Relaxed structures from a DFT study of Cl substituting for W at the (112)[1-10] symmetric tilt grain boundary in C11b WSi2

They can include metastable forms and reference structures, such as a clean host or a free molecule. Learned potentials proposed many of the starting structures, and made any amorphous part.

A periodic cell (ClSi112W55), relaxed in r2SCAN with the first 20 atoms held:
168
Lattice="9.0838 0 0 4.5419 9.0292 0 0 0 28.2656" pbc="T T T"
W 1.135 0.499 0
W 5.677 0.499 0
W 5.677 5.014 0
W 10.219 5.014 0
Si 3.406 3.992 1.119
Si 7.948 3.992 1.119
Si 7.948 8.506 1.119
Si 12.49 8.506 1.119
Si 5.677 2.716 1.341
Si 10.219 2.716 1.341
Si 5.677 7.231 1.341
Si 10.219 7.231 1.341
Si 5.677 2.716 26.925
Si 10.219 2.716 26.925
Si 5.677 7.231 26.925
Si 10.219 7.231 26.925
Si 3.406 3.992 27.147
Si 7.948 3.992 27.147
Si 7.948 8.506 27.147
Si 12.49 8.506 27.147
W 3.406 1.678 2.203
W 7.948 1.677 2.204
W 3.406 6.192 2.203
W 7.948 6.192 2.204
Si 1.135 0.539 2.753
Si 5.677 0.539 2.752
Si 5.677 5.054 2.752
Si 10.219 5.054 2.753
Si 3.406 3.943 3.547
Si 7.948 3.943 3.548
Si 7.948 8.457 3.546
Si 12.49 8.458 3.547
W 5.676 2.806 4.083
W 10.219 2.806 4.085
W 5.678 7.321 4.085
W 10.219 7.32 4.084
Si 3.406 1.685 4.741
Si 7.948 1.686 4.746
Si 3.406 6.201 4.745
Si 7.948 6.2 4.745
Si 1.134 0.546 5.407
Si 5.678 0.546 5.405
Si 5.676 5.06 5.404
Si 10.219 5.059 5.407
W 3.405 3.947 6.087
W 7.947 3.947 6.088
W 7.949 8.46 6.086
W 12.489 8.461 6.085
Si 5.676 2.826 6.696
Si 10.218 2.826 6.701
Si 5.676 7.341 6.697
Si 10.219 7.339 6.696
Si 3.405 1.684 7.375
Si 7.949 1.688 7.396
Si 3.405 6.205 7.388
Si 7.948 6.2 7.39
W 1.131 0.566 8.002
W 5.679 0.568 8.003
W 5.678 5.08 7.999
W 10.217 5.079 8.01
Si 3.408 3.973 8.699
Si 7.947 3.964 8.691
Si 7.945 8.481 8.681
Si 12.489 8.485 8.69
Si 5.677 2.824 9.329
Si 10.23 2.826 9.348
Si 5.673 7.339 9.341
Si 10.214 7.341 9.335
W 3.393 1.693 9.978
W 7.969 1.71 10.023
W 3.4 6.224 9.98
W 7.949 6.217 10.003
Si 5.676 0.56 10.549
Si 1.122 0.566 10.556
Si 5.686 5.081 10.554
Si 10.228 5.09 10.564
Si 7.926 8.442 11.314
Si 3.432 4.022 11.385
Si 7.937 3.984 11.365
Si 12.476 8.464 11.364
W 5.696 2.806 11.832
W 5.659 7.336 11.884
W 10.189 7.366 11.872
W 10.225 2.846 11.968
Si 3.521 1.657 12.532
Si 7.931 1.789 12.787
Si 3.366 6.272 12.758
Si 7.872 6.294 12.783
Si 1.099 0.468 13.004
Si 5.711 0.52 13.011
Si 5.566 4.988 13.028
Si 10.09 5.145 13.018
Cl 2.475 3.134 14.133
W 7.885 3.994 14.132
W 12.485 8.5 14.133
W 7.913 8.554 14.133
Si 5.568 4.989 15.238
Si 10.092 5.146 15.249
Si 1.099 0.469 15.262
Si 5.712 0.521 15.255
Si 7.931 1.79 15.477
Si 3.367 6.272 15.508
Si 7.873 6.294 15.482
Si 3.522 1.657 15.733
W 10.225 2.847 16.297
W 5.697 2.806 16.433
W 5.66 7.337 16.382
W 10.189 7.366 16.393
Si 3.433 4.023 16.88
Si 7.938 3.985 16.901
Si 12.476 8.464 16.902
Si 7.927 8.442 16.952
Si 1.123 0.566 17.71
Si 5.677 0.561 17.717
Si 5.686 5.082 17.712
Si 10.229 5.091 17.702
W 7.97 1.71 18.243
W 3.393 1.694 18.288
W 3.401 6.225 18.286
W 7.949 6.217 18.263
Si 5.678 2.825 18.937
Si 10.231 2.827 18.918
Si 5.674 7.34 18.925
Si 10.215 7.341 18.931
Si 3.408 3.973 19.567
Si 7.948 3.965 19.575
Si 7.946 8.482 19.585
Si 12.489 8.486 19.576
W 1.132 0.566 20.263
W 5.68 0.569 20.263
W 5.678 5.081 20.267
W 10.217 5.08 20.256
Si 3.406 1.684 20.891
Si 7.95 1.689 20.869
Si 3.405 6.206 20.878
Si 7.948 6.2 20.876
Si 5.676 2.826 21.57
Si 10.218 2.827 21.565
Si 5.677 7.341 21.568
Si 10.219 7.34 21.57
W 3.405 3.947 22.179
W 7.948 3.947 22.177
W 7.95 8.461 22.18
W 12.489 8.462 22.181
Si 1.134 0.547 22.859
Si 5.678 0.547 22.861
Si 5.677 5.06 22.862
Si 10.219 5.059 22.859
Si 3.406 1.686 23.524
Si 7.948 1.687 23.52
Si 3.406 6.201 23.521
Si 7.949 6.2 23.521
W 5.677 2.807 24.183
W 10.219 2.806 24.181
W 5.678 7.321 24.181
W 10.219 7.321 24.181
Si 3.406 3.944 24.718
Si 7.948 3.943 24.718
Si 7.948 8.457 24.72
Si 12.49 8.458 24.719
Si 1.135 0.54 25.513
Si 5.677 0.539 25.513
Si 5.677 5.054 25.514
Si 10.219 5.054 25.513
W 3.406 1.678 26.063
W 7.948 1.678 26.062
W 3.406 6.192 26.062
W 7.948 6.192 26.062

A periodic cell (ClSi112W55), relaxed in r2SCAN with the first 20 atoms held:
168
Lattice="9.0838 0 0 4.5419 9.0292 0 0 0 28.2656" pbc="T T T"
W 1.135 0.499 0
W 5.677 0.499 0
W 5.677 5.014 0
W 10.219 5.014 0
Si 3.406 3.992 1.119
Si 7.948 3.992 1.119
Si 7.948 8.506 1.119
Si 12.49 8.506 1.119
Si 5.677 2.716 1.341
Si 10.219 2.716 1.341
Si 5.677 7.231 1.341
Si 10.219 7.231 1.341
Si 5.677 2.716 26.925
Si 10.219 2.716 26.925
Si 5.677 7.231 26.925
Si 10.219 7.231 26.925
Si 3.406 3.992 27.147
Si 7.948 3.992 27.147
Si 7.948 8.506 27.147
Si 12.49 8.506 27.147
W 3.407 1.676 2.21
W 7.948 1.676 2.21
W 3.407 6.19 2.209
W 7.948 6.19 2.209
Si 1.135 0.539 2.755
Si 5.677 0.538 2.758
Si 5.677 5.053 2.755
Si 10.219 5.054 2.759
Si 3.406 3.941 3.553
Si 7.948 3.941 3.553
Si 7.949 8.455 3.553
Si 12.49 8.455 3.553
W 5.677 2.805 4.096
W 10.219 2.805 4.096
W 5.677 7.32 4.091
W 10.219 7.319 4.094
Si 3.406 1.685 4.752
Si 7.948 1.685 4.752
Si 3.404 6.199 4.751
Si 7.95 6.199 4.751
Si 1.135 0.542 5.405
Si 5.677 0.543 5.419
Si 5.677 5.057 5.41
Si 10.219 5.056 5.419
W 3.405 3.946 6.099
W 7.949 3.946 6.099
W 7.957 8.459 6.1
W 12.481 8.459 6.1
Si 5.677 2.825 6.708
Si 10.219 2.828 6.733
Si 5.677 7.339 6.697
Si 10.219 7.336 6.715
Si 3.402 1.687 7.399
Si 7.952 1.687 7.399
Si 3.406 6.198 7.4
Si 7.948 6.198 7.4
W 1.135 0.554 7.992
W 5.677 0.575 8.043
W 5.677 5.081 8.008
W 10.219 5.071 8.044
Si 3.409 3.965 8.704
Si 7.945 3.965 8.704
Si 7.945 8.478 8.701
Si 12.492 8.478 8.701
Si 5.677 7.333 9.316
Si 5.677 2.836 9.359
Si 10.219 2.789 9.431
Si 10.219 7.341 9.375
W 3.394 1.712 10.028
W 7.96 1.712 10.028
W 3.397 6.213 10.027
W 7.957 6.213 10.027
Si 1.135 0.551 10.51
Si 5.677 0.571 10.584
Si 5.677 5.053 10.555
Si 10.219 5.093 10.567
Si 3.351 3.948 11.399
Si 8.002 3.948 11.4
Si 7.933 8.509 11.367
Si 12.505 8.509 11.367
W 5.677 7.301 11.832
W 5.677 2.844 11.896
W 10.218 7.35 11.92
Si 3.564 1.796 12.789
Si 7.788 1.796 12.789
Cl 1.134 2.13 12.802
Si 3.387 6.308 12.784
Si 7.967 6.308 12.784
Si 10.216 4.932 12.902
Si 5.676 0.5 13.023
Si 5.676 5.051 12.979
Si 1.132 0.061 13.277
W 3.511 4.057 14.132
W 7.841 4.056 14.133
W 7.99 8.53 14.134
W 12.444 8.53 14.135
Si 10.219 5.021 15.173
Si 5.675 0.548 15.28
Si 5.676 5.042 15.25
Si 1.135 0.571 15.407
Si 3.416 1.828 15.476
Si 7.933 1.828 15.477
Si 3.396 6.316 15.476
Si 7.954 6.316 15.475
W 10.217 7.356 16.332
W 5.675 2.843 16.365
W 10.217 2.855 16.373
W 5.675 7.361 16.366
Si 3.405 3.988 16.904
Si 7.945 3.989 16.904
Si 7.947 8.493 16.91
Si 12.487 8.493 16.91
Si 5.675 0.579 17.702
Si 5.675 5.097 17.696
Si 10.217 5.102 17.674
Si 1.133 0.571 17.764
W 3.405 1.715 18.241
W 7.945 1.714 18.241
W 3.403 6.232 18.237
W 7.947 6.232 18.236
Si 5.675 2.836 18.909
Si 10.217 2.844 18.906
Si 5.675 7.341 18.913
Si 10.217 7.348 18.892
Si 3.405 3.978 19.563
Si 7.946 3.978 19.563
Si 7.95 8.489 19.569
Si 12.485 8.489 19.569
W 5.675 0.573 20.245
W 5.676 5.088 20.246
W 10.217 5.088 20.24
W 1.134 0.573 20.261
Si 3.405 1.694 20.862
Si 7.946 1.694 20.863
Si 3.404 6.208 20.859
Si 7.948 6.207 20.859
Si 5.676 2.831 21.556
Si 10.218 2.834 21.557
Si 5.676 7.344 21.559
Si 10.218 7.345 21.553
W 3.405 3.952 22.165
W 7.947 3.952 22.165
W 7.948 8.466 22.167
W 12.488 8.466 22.167
Si 5.676 0.549 22.849
Si 5.676 5.064 22.85
Si 10.218 5.065 22.847
Si 1.134 0.549 22.858
Si 3.406 1.69 23.512
Si 7.947 1.69 23.512
Si 3.405 6.204 23.512
Si 7.948 6.204 23.512
W 5.677 2.809 24.171
W 10.218 2.81 24.172
W 5.677 7.324 24.172
W 10.218 7.324 24.171
Si 3.406 3.945 24.712
Si 7.947 3.945 24.712
Si 7.948 8.46 24.713
Si 12.489 8.46 24.713
Si 1.135 0.542 25.508
Si 5.677 0.541 25.506
Si 5.677 5.056 25.507
Si 10.219 5.056 25.506
W 3.406 1.679 26.056
W 7.948 1.679 26.056
W 3.406 6.193 26.056
W 7.948 6.193 26.056

A periodic cell (ClSi112W55), relaxed in r2SCAN with the first 20 atoms held:
168
Lattice="9.0838 0 0 4.5419 9.0292 0 0 0 28.2656" pbc="T T T"
W 1.135 0.499 0
W 5.677 0.499 0
W 5.677 5.014 0
W 10.219 5.014 0
Si 3.406 3.992 1.119
Si 7.948 3.992 1.119
Si 7.948 8.506 1.119
Si 12.49 8.506 1.119
Si 5.677 2.716 1.341
Si 10.219 2.716 1.341
Si 5.677 7.231 1.341
Si 10.219 7.231 1.341
Si 5.677 2.716 26.925
Si 10.219 2.716 26.925
Si 5.677 7.231 26.925
Si 10.219 7.231 26.925
Si 3.406 3.992 27.147
Si 7.948 3.992 27.147
Si 7.948 8.506 27.147
Si 12.49 8.506 27.147
W 3.406 1.677 2.202
W 7.948 1.677 2.202
W 3.406 6.193 2.202
W 7.948 6.193 2.203
Si 1.135 0.539 2.751
Si 5.677 0.539 2.751
Si 5.677 5.053 2.751
Si 10.219 5.053 2.751
Si 3.406 3.943 3.545
Si 7.947 3.943 3.545
Si 7.947 8.457 3.545
Si 12.489 8.457 3.545
W 5.677 2.805 4.082
W 10.218 2.805 4.082
W 5.677 7.321 4.082
W 10.218 7.321 4.082
Si 3.406 1.684 4.741
Si 7.947 1.685 4.742
Si 3.406 6.2 4.741
Si 7.947 6.2 4.743
Si 1.135 0.544 5.403
Si 5.676 0.544 5.403
Si 5.677 5.06 5.401
Si 10.217 5.06 5.401
W 3.405 3.946 6.08
W 7.947 3.946 6.082
W 7.947 8.461 6.084
W 12.489 8.459 6.086
Si 5.676 2.823 6.691
Si 10.218 2.823 6.691
Si 5.676 7.339 6.696
Si 10.217 7.339 6.696
Si 3.405 1.685 7.388
Si 7.947 1.688 7.387
Si 3.405 6.197 7.377
Si 7.947 6.203 7.387
W 1.13 0.561 8.001
W 5.68 0.561 8.001
W 5.672 5.084 7.995
W 10.222 5.084 7.995
Si 3.405 3.964 8.674
Si 7.947 3.978 8.679
Si 7.947 8.476 8.682
Si 12.489 8.477 8.683
Si 5.678 2.824 9.324
Si 10.215 2.824 9.324
Si 5.682 7.342 9.347
Si 10.211 7.342 9.348
W 3.405 1.691 9.967
W 7.946 1.708 9.985
W 3.404 6.198 10.034
W 7.946 6.234 9.998
Si 5.679 5.082 10.543
Si 10.214 5.082 10.544
Si 1.146 0.574 10.56
Si 5.663 0.574 10.56
Si 3.404 3.882 11.26
Si 7.946 3.98 11.316
Si 12.488 8.561 11.325
Si 7.946 8.528 11.374
W 5.703 2.825 11.844
W 10.189 2.825 11.844
W 5.675 7.343 11.896
W 10.217 7.343 11.896
Si 3.404 6.509 12.629
Si 7.946 1.79 12.774
Si 7.947 6.343 12.779
Si 3.404 1.957 12.885
Si 1.178 0.553 13.009
Si 5.631 0.552 13.008
Si 5.855 5.023 12.986
Si 10.039 5.022 12.989
W 7.944 3.987 14.132
Cl 3.409 4.785 14.135
W 7.946 8.516 14.133
W 12.488 8.584 14.133
Si 1.178 0.552 15.258
Si 5.631 0.552 15.258
Si 5.856 5.022 15.28
Si 10.039 5.021 15.277
Si 3.404 1.956 15.383
Si 7.946 1.791 15.491
Si 7.947 6.343 15.487
Si 3.404 6.509 15.637
W 5.703 2.824 16.422
W 10.189 2.825 16.422
W 5.675 7.343 16.369
W 10.217 7.343 16.369
Si 7.946 3.98 16.949
Si 7.946 8.527 16.893
Si 12.488 8.56 16.941
Si 3.404 3.882 17.007
Si 1.146 0.573 17.706
Si 5.663 0.573 17.706
Si 5.679 5.082 17.723
Si 10.214 5.082 17.722
W 3.404 6.197 18.232
W 3.405 1.691 18.298
W 7.946 1.708 18.281
W 7.947 6.233 18.268
Si 5.678 2.823 18.942
Si 10.215 2.824 18.942
Si 5.682 7.341 18.919
Si 10.211 7.341 18.919
Si 3.405 3.963 19.592
Si 7.947 3.977 19.587
Si 7.947 8.475 19.584
Si 12.489 8.477 19.583
W 1.13 0.561 20.265
W 5.68 0.561 20.265
W 5.672 5.084 20.271
W 10.222 5.084 20.271
Si 3.405 1.685 20.878
Si 7.947 1.687 20.879
Si 3.405 6.197 20.889
Si 7.947 6.202 20.879
Si 5.676 2.823 21.575
Si 10.218 2.823 21.575
Si 5.677 7.339 21.57
Si 10.217 7.339 21.57
W 3.405 3.946 22.186
W 7.947 3.946 22.184
W 7.947 8.461 22.182
W 12.489 8.459 22.179
Si 1.135 0.544 22.863
Si 5.676 0.544 22.863
Si 5.677 5.06 22.865
Si 10.217 5.06 22.865
Si 3.406 1.684 23.525
Si 7.948 1.685 23.524
Si 3.406 6.2 23.525
Si 7.947 6.2 23.523
W 5.677 2.805 24.184
W 10.219 2.805 24.184
W 5.677 7.321 24.183
W 10.219 7.321 24.183
Si 3.406 3.943 24.721
Si 7.948 3.943 24.721
Si 7.948 8.457 24.721
Si 12.489 8.457 24.721
Si 1.135 0.539 25.515
Si 5.677 0.539 25.515
Si 5.677 5.053 25.515
Si 10.219 5.053 25.515
W 3.406 1.677 26.064
W 7.948 1.677 26.064
W 3.406 6.193 26.064
W 7.948 6.192 26.063

A slab (ClSi112W55), relaxed in r2SCAN with the first 20 atoms held:
168
Lattice="9.0838 0 0 4.5419 9.0292 0 0 0 40.47" pbc="T T F"
Si 5.676 2.762 17.906
Si 10.218 2.762 17.906
Si 5.676 7.276 17.906
Si 10.218 7.276 17.906
Si 3.405 4.038 18.129
Si 7.947 4.038 18.129
Si 7.947 8.552 18.129
Si 12.489 8.552 18.129
W 1.134 0.542 19.252
W 5.676 0.542 19.252
W 5.676 5.057 19.252
W 10.218 5.057 19.252
Si 3.405 4.036 20.371
Si 7.947 4.036 20.371
Si 7.947 8.551 20.371
Si 12.489 8.551 20.371
Si 5.676 2.761 20.596
Si 10.218 2.761 20.596
Si 5.676 7.275 20.596
Si 10.218 7.275 20.596
Si 3.405 2.213 6.501
Si 7.947 2.213 6.501
Si 3.405 6.728 6.501
Si 7.947 6.728 6.501
W 5.676 2.813 7.374
W 10.218 2.813 7.374
W 5.676 7.327 7.374
W 10.218 7.327 7.374
Si 3.405 4.01 7.985
Si 7.947 4.01 7.985
Si 7.947 8.525 7.985
Si 12.489 8.525 7.985
Si 1.134 0.601 8.485
Si 5.676 0.601 8.485
Si 5.676 5.115 8.485
Si 10.218 5.115 8.485
W 3.405 1.74 9.262
W 7.947 1.74 9.262
W 3.405 6.254 9.262
W 7.947 6.254 9.262
Si 5.676 2.853 9.885
Si 10.218 2.853 9.885
Si 5.676 7.367 9.885
Si 10.218 7.367 9.885
Si 3.405 3.996 10.536
Si 7.947 3.996 10.536
Si 7.947 8.511 10.536
Si 12.489 8.511 10.536
W 1.134 0.605 11.209
W 5.676 0.605 11.209
W 5.676 5.119 11.209
W 10.218 5.119 11.209
Si 3.405 1.728 11.841
Si 7.947 1.728 11.841
Si 3.405 6.243 11.841
Si 7.947 6.243 11.841
Si 5.676 2.862 12.528
Si 10.218 2.862 12.528
Si 5.676 7.376 12.528
Si 10.218 7.376 12.528
W 3.405 3.992 13.15
W 7.947 3.992 13.15
W 7.947 8.507 13.15
W 12.489 8.507 13.15
Si 1.134 0.593 13.814
Si 5.676 0.593 13.814
Si 5.676 5.108 13.814
Si 10.218 5.108 13.814
Si 3.405 1.728 14.492
Si 7.947 1.728 14.492
Si 3.405 6.243 14.491
Si 7.947 6.243 14.491
W 5.676 2.853 15.15
W 10.218 2.853 15.15
W 5.676 7.368 15.15
W 10.218 7.368 15.15
Si 3.405 3.989 15.692
Si 7.947 3.989 15.692
Si 7.947 8.503 15.692
Si 12.489 8.503 15.692
Si 1.134 0.586 16.48
Si 5.676 0.586 16.48
Si 5.676 5.101 16.48
Si 10.218 5.101 16.48
W 3.405 1.722 17.039
W 7.947 1.722 17.039
W 3.405 6.237 17.039
W 7.947 6.237 17.039
W 3.405 1.721 21.462
W 7.947 1.721 21.463
W 3.405 6.236 21.465
W 7.947 6.236 21.463
Si 1.134 0.584 22.017
Si 5.676 0.584 22.018
Si 5.676 5.098 22.018
Si 10.218 5.098 22.018
Si 3.405 3.987 22.81
Si 7.947 3.985 22.808
Si 7.947 8.501 22.807
Si 12.489 8.5 22.809
W 10.217 2.85 23.35
W 10.217 7.365 23.35
W 5.676 2.85 23.351
W 5.676 7.365 23.35
Si 3.405 1.729 24.007
Si 7.947 1.728 24.012
Si 3.405 6.245 24.014
Si 7.947 6.243 24.009
Si 1.133 0.59 24.683
Si 5.676 0.591 24.685
Si 5.676 5.106 24.684
Si 10.218 5.105 24.681
W 7.947 8.504 25.35
W 3.405 3.991 25.354
W 7.947 3.99 25.354
W 12.488 8.503 25.355
Si 5.675 2.869 25.975
Si 10.219 2.868 25.973
Si 5.674 7.384 25.977
Si 10.219 7.384 25.975
Si 3.405 1.728 26.648
Si 7.946 1.731 26.668
Si 3.405 6.241 26.666
Si 7.947 6.244 26.651
W 1.124 0.606 27.286
W 5.685 0.606 27.288
W 5.673 5.127 27.291
W 10.22 5.126 27.289
Si 3.407 4.007 27.984
Si 7.946 4 27.954
Si 7.946 8.52 27.953
Si 12.488 8.518 27.967
Si 5.667 2.865 28.616
Si 10.229 2.86 28.608
Si 5.675 7.374 28.621
Si 10.218 7.381 28.616
W 3.402 1.727 29.22
W 7.947 6.251 29.244
W 7.95 1.753 29.282
W 3.407 6.256 29.305
Si 1.13 0.605 29.925
Si 5.678 0.619 29.941
Si 5.683 5.138 29.941
Si 10.218 5.139 29.912
Si 7.964 3.998 30.578
Si 7.945 8.499 30.57
Si 12.478 8.513 30.611
Si 3.408 3.991 30.668
W 5.637 2.882 31.195
W 10.27 2.859 31.205
W 5.663 7.381 31.199
W 10.218 7.396 31.183
Si 3.41 1.711 31.809
Si 7.939 6.277 31.947
Si 7.952 1.774 32.006
Si 3.407 6.265 32.054
Si 10.286 5.127 32.429
Si 1.14 0.64 32.52
Si 5.704 5.081 32.536
Si 5.63 0.708 32.594
W 8.019 4.014 33.058
W 7.936 8.468 33.072
W 12.482 8.501 33.096
Si 5.96 2.949 33.796
Si 10.148 3.138 33.773
Si 5.664 7.767 33.904
Si 10.21 7.815 33.919
Cl 2.629 2.903 35.13

A slab (ClSi112W55), relaxed in r2SCAN with the first 20 atoms held:
168
Lattice="9.0838 0 0 4.5419 9.0292 0 0 0 40.47" pbc="T T F"
Si 5.676 2.762 17.906
Si 10.218 2.762 17.906
Si 5.676 7.276 17.906
Si 10.218 7.276 17.906
Si 3.405 4.038 18.129
Si 7.947 4.038 18.129
Si 7.947 8.552 18.129
Si 12.489 8.552 18.129
W 1.134 0.542 19.252
W 5.676 0.542 19.252
W 5.676 5.057 19.252
W 10.218 5.057 19.252
Si 3.405 4.036 20.371
Si 7.947 4.036 20.371
Si 7.947 8.551 20.371
Si 12.489 8.551 20.371
Si 5.676 2.761 20.596
Si 10.218 2.761 20.596
Si 5.676 7.275 20.596
Si 10.218 7.275 20.596
Cl 10.216 3.893 5.118
Si 3.397 6.739 6.493
Si 7.953 6.739 6.493
Si 3.448 2.055 6.599
Si 7.902 2.054 6.6
W 10.217 2.834 7.277
W 5.675 2.801 7.408
W 5.675 7.326 7.37
W 10.217 7.354 7.384
Si 3.421 3.985 7.959
Si 7.93 3.985 7.958
Si 7.941 8.54 7.974
Si 12.494 8.54 7.974
Si 1.134 0.618 8.437
Si 5.675 0.597 8.517
Si 5.676 5.11 8.487
Si 10.217 5.113 8.482
W 3.389 1.739 9.274
W 7.962 1.739 9.275
W 3.401 6.253 9.254
W 7.949 6.253 9.254
Si 5.676 2.848 9.902
Si 10.217 2.853 9.876
Si 5.675 7.374 9.875
Si 10.217 7.372 9.89
Si 3.404 3.998 10.527
Si 7.948 3.997 10.527
Si 7.94 8.509 10.535
Si 12.495 8.509 10.535
W 1.134 0.599 11.221
W 5.676 0.605 11.216
W 5.676 5.121 11.207
W 10.217 5.119 11.197
Si 3.402 1.726 11.845
Si 7.949 1.726 11.845
Si 3.404 6.242 11.836
Si 7.946 6.242 11.836
Si 5.676 2.861 12.531
Si 10.217 2.862 12.521
Si 5.675 7.378 12.527
Si 10.217 7.375 12.529
W 3.405 3.993 13.15
W 7.946 3.993 13.15
W 7.95 8.502 13.154
W 12.485 8.502 13.154
Si 1.133 0.593 13.81
Si 5.676 0.592 13.815
Si 5.675 5.107 13.815
Si 10.217 5.105 13.813
Si 3.405 1.727 14.493
Si 7.947 1.727 14.493
Si 3.405 6.243 14.49
Si 7.947 6.243 14.49
W 5.676 2.853 15.152
W 10.218 2.852 15.151
W 5.676 7.368 15.152
W 10.218 7.366 15.154
Si 3.405 3.989 15.691
Si 7.947 3.989 15.691
Si 7.946 8.502 15.692
Si 12.489 8.502 15.692
Si 1.134 0.586 16.48
Si 5.676 0.586 16.481
Si 5.676 5.101 16.48
Si 10.218 5.101 16.48
W 3.405 1.722 17.04
W 7.947 1.722 17.04
W 3.406 6.236 17.039
W 7.947 6.236 17.039
W 3.405 1.721 21.463
W 7.947 1.721 21.464
W 3.405 6.236 21.465
W 7.947 6.236 21.464
Si 1.134 0.584 22.018
Si 5.676 0.584 22.018
Si 5.676 5.098 22.018
Si 10.218 5.098 22.018
Si 3.405 3.987 22.81
Si 7.947 3.985 22.808
Si 7.947 8.5 22.807
Si 12.489 8.5 22.809
W 5.676 2.85 23.351
W 10.217 2.85 23.351
W 5.677 7.365 23.351
W 10.217 7.365 23.351
Si 3.405 1.728 24.007
Si 7.947 1.727 24.012
Si 3.405 6.244 24.014
Si 7.947 6.242 24.009
Si 1.133 0.589 24.684
Si 5.677 0.589 24.684
Si 5.676 5.105 24.683
Si 10.218 5.105 24.683
W 3.405 3.991 25.354
W 7.947 3.989 25.355
W 7.947 8.503 25.351
W 12.489 8.502 25.356
Si 5.675 2.867 25.974
Si 10.219 2.867 25.973
Si 5.674 7.383 25.977
Si 10.22 7.383 25.977
Si 3.405 1.727 26.647
Si 7.947 1.729 26.668
Si 3.405 6.241 26.668
Si 7.947 6.243 26.652
W 1.123 0.605 27.289
W 5.687 0.605 27.289
W 5.674 5.125 27.291
W 10.22 5.126 27.291
Si 3.405 4.006 27.981
Si 7.947 3.999 27.954
Si 7.947 8.517 27.953
Si 12.489 8.517 27.969
Si 5.665 2.861 28.61
Si 10.228 2.861 28.61
Si 5.675 7.377 28.623
Si 10.218 7.377 28.623
W 3.405 1.724 29.213
W 7.947 6.252 29.247
W 7.947 1.754 29.288
W 3.405 6.255 29.303
Si 1.131 0.609 29.933
Si 5.678 0.609 29.934
Si 5.679 5.14 29.922
Si 10.215 5.14 29.922
Si 7.947 4.001 30.578
Si 7.947 8.5 30.571
Si 12.488 8.514 30.618
Si 3.405 3.986 30.652
W 5.629 2.871 31.19
W 10.265 2.871 31.189
W 5.669 7.385 31.201
W 10.224 7.384 31.201
Si 3.405 1.71 31.803
Si 7.947 1.782 32.023
Si 7.947 6.287 31.953
Si 3.406 6.262 32.05
Si 5.646 5.083 32.472
Si 10.251 5.084 32.471
Si 1.166 0.689 32.559
Si 5.644 0.689 32.561
W 7.947 4.03 33.065
W 7.947 8.479 33.074
W 12.489 8.506 33.104
Si 5.845 3.029 33.806
Si 10.053 3.037 33.807
Si 5.678 7.833 33.934
Si 10.216 7.83 33.932
